Relaxed structures: I4/mmm Rb2HgO2(110) on F-43m GaP(110)

2 cells of Rb2HgO2(110) on 4 of GaP(110), with [1-11] along [1-10]; the film is strained by +3.1% and −1.8% in the plane and −1.1% along its normal. The learned potential PET-MAD placed the film on the substrate, for up to three pairs of terminations. DFT then relaxed up to 6 Å on each side of the interface, with the rest of the substrate held and the rest of the film rigid, and the same atoms of each slab alone.

The interface (40 Ga, 14 Hg, 28 O, 40 P and 28 Rb atoms), relaxed in r2SCAN+rVV10:
150
Lattice="-7.6854 0 0 -3.8427 -10.8689 0 0 0 51.2" pbc="T T F"
P -7.692 -9.667 6.734
P -3.849 -9.667 6.734
P -7.692 -4.232 6.734
P -3.849 -4.232 6.734
Ga -9.613 -8.53 7.334
Ga -5.77 -8.53 7.334
Ga -5.77 -3.096 7.334
Ga -1.927 -3.096 7.334
Ga -7.686 -5.433 8.783
Ga -3.843 -5.433 8.783
Ga -3.843 0.001 8.783
Ga 0 0.001 8.783
P -9.609 -6.791 8.869
P -5.766 -6.791 8.869
P -5.766 -1.357 8.869
P -1.924 -1.357 8.869
P -7.686 -9.533 10.761
P -3.843 -9.533 10.761
Ga -9.606 -8.165 10.798
Ga -5.763 -8.165 10.798
P -7.686 -4.099 10.761
P -3.843 -4.099 10.761
Ga -5.763 -2.731 10.798
Ga -1.92 -2.731 10.798
P -9.607 -6.793 12.697
P -5.764 -6.793 12.697
Ga -7.685 -5.434 12.697
Ga -3.843 -5.434 12.697
P -5.764 -1.359 12.697
P -1.921 -1.359 12.697
Ga -3.843 0 12.697
Ga 0 0 12.697
P -7.685 -9.51 14.618
P -3.843 -9.51 14.618
Ga -9.607 -8.152 14.618
Ga -5.764 -8.152 14.618
P -7.685 -4.076 14.618
P -3.843 -4.076 14.618
Ga -5.764 -2.717 14.618
Ga -1.921 -2.717 14.618
P -9.607 -6.793 16.539
P -5.764 -6.793 16.539
Ga -7.685 -5.434 16.539
Ga -3.843 -5.434 16.539
P -5.764 -1.359 16.539
P -1.921 -1.359 16.539
Ga -3.843 0 16.539
Ga 0 0 16.539
P -7.685 -9.51 18.461
P -3.843 -9.51 18.461
Ga -9.607 -8.152 18.461
Ga -5.764 -8.152 18.461
P -7.685 -4.076 18.461
P -3.843 -4.076 18.461
Ga -5.764 -2.717 18.461
Ga -1.921 -2.717 18.461
Ga -7.688 -10.854 20.41
P -9.598 -6.802 20.387
P -5.764 -6.814 20.405
Ga -3.84 -5.454 20.354
Ga -7.678 -5.439 20.388
P -5.766 -1.358 20.383
P -1.931 -1.366 20.386
Ga -0.01 -0.011 20.358
P -3.843 -9.484 22.274
Ga -9.595 -8.145 22.333
P -7.679 -4.098 22.321
P -3.841 -4.035 22.261
Ga -5.783 -2.709 22.32
Ga -1.881 -2.715 22.329
P -7.697 -9.521 22.367
Ga -5.796 -8.152 22.373
Ga -3.901 -5.759 23.773
Ga -7.628 -0.362 23.776
Ga -7.774 -5.534 24.189
Ga -3.795 -0.111 24.238
P -9.687 -6.91 24.328
P -5.722 -1.514 24.336
P -1.878 -1.458 24.309
P -5.807 -6.895 24.384
O -7.523 -10.154 25.943
O -7.876 -4.786 25.918
Hg -6.049 -4.314 26.605
Hg -5.665 -10.06 26.746
Rb -7.907 -7.612 26.962
Rb -1.922 -3.053 27.099
Rb -3.8 -6.944 27.229
Rb -5.736 -0.633 27.349
O -4.297 -4.082 27.413
O -4.04 -9.8 27.803
O -7.702 -7.922 29.924
Rb -7.009 -10.866 30.081
Rb -10.324 -9.191 30.084
Hg -5.83 -7.289 30.071
Rb -4.446 -3.694 30.072
O -1.783 -2.547 30.081
Hg -7.625 -1.844 30.129
O -5.774 -1.15 30.148
O -3.961 -6.662 30.158
Rb -9.104 -5.422 30.156
O -6.747 -10.521 32.934
Hg -4.845 -10.016 32.938
O -10.625 -9.529 32.938
Rb -8.108 -8.136 32.937
Rb -3.501 -6.477 32.938
O -8.668 -5.087 32.934
Hg -6.766 -4.582 32.938
O -4.861 -4.095 32.938
Rb -2.344 -2.701 32.937
Rb -5.423 -1.043 32.938
Rb -7.147 -10.853 35.795
Rb -10.226 -9.194 35.797
O -7.707 -7.804 35.793
Hg -5.806 -7.299 35.797
O -3.9 -6.812 35.797
Rb -9.069 -5.418 35.795
Rb -4.462 -3.76 35.797
O -1.943 -2.369 35.793
Hg -7.727 -1.865 35.797
O -5.821 -1.377 35.797
O -6.747 -10.521 38.651
Hg -4.845 -10.016 38.656
O -10.625 -9.529 38.655
Rb -8.108 -8.136 38.654
Rb -3.501 -6.477 38.656
O -8.668 -5.087 38.651
Hg -6.766 -4.582 38.656
O -4.861 -4.095 38.655
Rb -2.344 -2.701 38.654
Rb -5.423 -1.043 38.656
Rb -10.249 -9.153 41.506
Rb -9.055 -5.45 41.505
Rb -4.485 -3.718 41.506
Rb -3.291 -0.016 41.505
O -7.66 -7.997 41.57
Hg -5.809 -7.3 41.569
O -3.96 -6.609 41.569
O -1.896 -2.562 41.57
Hg -7.731 -1.865 41.569
O -5.881 -1.174 41.569
O -6.684 -10.761 44.337
O -10.71 -9.285 44.332
O -8.605 -5.327 44.337
O -4.946 -3.851 44.332
Hg -4.855 -10.02 44.351
Rb -8.123 -8.223 44.418
Rb -3.502 -6.382 44.418
Hg -6.776 -4.586 44.351
Rb -2.359 -2.789 44.418
Rb -5.424 -0.948 44.418

The strained slab of I4/mmm Rb2HgO2(110) alone (14 Hg, 28 O and 28 Rb atoms), relaxed in r2SCAN+rVV10:
70
Lattice="-7.6854 0 0 -3.8427 -10.8689 0 0 0 30.72" pbc="T T F"
Rb -8.146 -8.231 6.739
Rb -3.533 -6.377 6.738
Rb -2.382 -2.798 6.739
Rb -5.455 -0.942 6.745
O -6.71 -10.769 6.817
Hg -4.883 -10.022 6.807
O -10.74 -9.28 6.823
O -8.631 -5.334 6.818
Hg -6.803 -4.589 6.808
O -4.974 -3.848 6.825
O -7.686 -8.001 9.585
Hg -5.837 -7.302 9.589
O -3.988 -6.609 9.59
O -1.92 -2.566 9.586
Hg -7.757 -1.868 9.591
O -5.908 -1.175 9.591
Rb -10.282 -9.146 9.651
Rb -9.081 -5.464 9.651
Rb -4.514 -3.711 9.65
Rb -3.314 -0.028 9.65
O -6.772 -10.523 12.498
Hg -4.871 -10.018 12.502
O -10.65 -9.531 12.502
Rb -8.134 -8.137 12.501
Rb -3.527 -6.479 12.502
O -8.694 -5.089 12.498
Hg -6.792 -4.584 12.502
O -4.886 -4.097 12.502
Rb -2.37 -2.703 12.501
Rb -5.449 -1.045 12.502
Rb -7.173 -10.855 15.359
Rb -10.252 -9.196 15.361
O -7.733 -7.806 15.357
Hg -5.831 -7.301 15.361
O -3.926 -6.814 15.36
Rb -9.095 -5.42 15.359
Rb -4.488 -3.762 15.361
O -1.969 -2.371 15.357
Hg -7.753 -1.867 15.361
O -5.847 -1.379 15.36
O -6.772 -10.523 18.215
Hg -4.871 -10.018 18.219
O -10.65 -9.531 18.219
Rb -8.134 -8.137 18.218
Rb -3.527 -6.479 18.22
O -8.694 -5.089 18.215
Hg -6.792 -4.584 18.219
O -4.886 -4.097 18.219
Rb -2.37 -2.703 18.218
Rb -5.449 -1.045 18.22
Rb -10.275 -9.155 21.07
O -7.686 -7.999 21.134
Hg -5.835 -7.302 21.132
O -3.986 -6.611 21.133
Rb -9.081 -5.452 21.069
Rb -4.511 -3.72 21.07
O -1.921 -2.564 21.134
Hg -7.757 -1.867 21.132
O -5.907 -1.176 21.133
Rb -3.317 -0.018 21.069
O -6.709 -10.763 23.901
Hg -4.881 -10.022 23.915
O -10.736 -9.287 23.895
O -8.631 -5.329 23.901
Hg -6.802 -4.588 23.915
O -4.972 -3.853 23.895
Rb -8.148 -8.225 23.982
Rb -3.528 -6.384 23.982
Rb -2.384 -2.791 23.982
Rb -5.449 -0.95 23.982
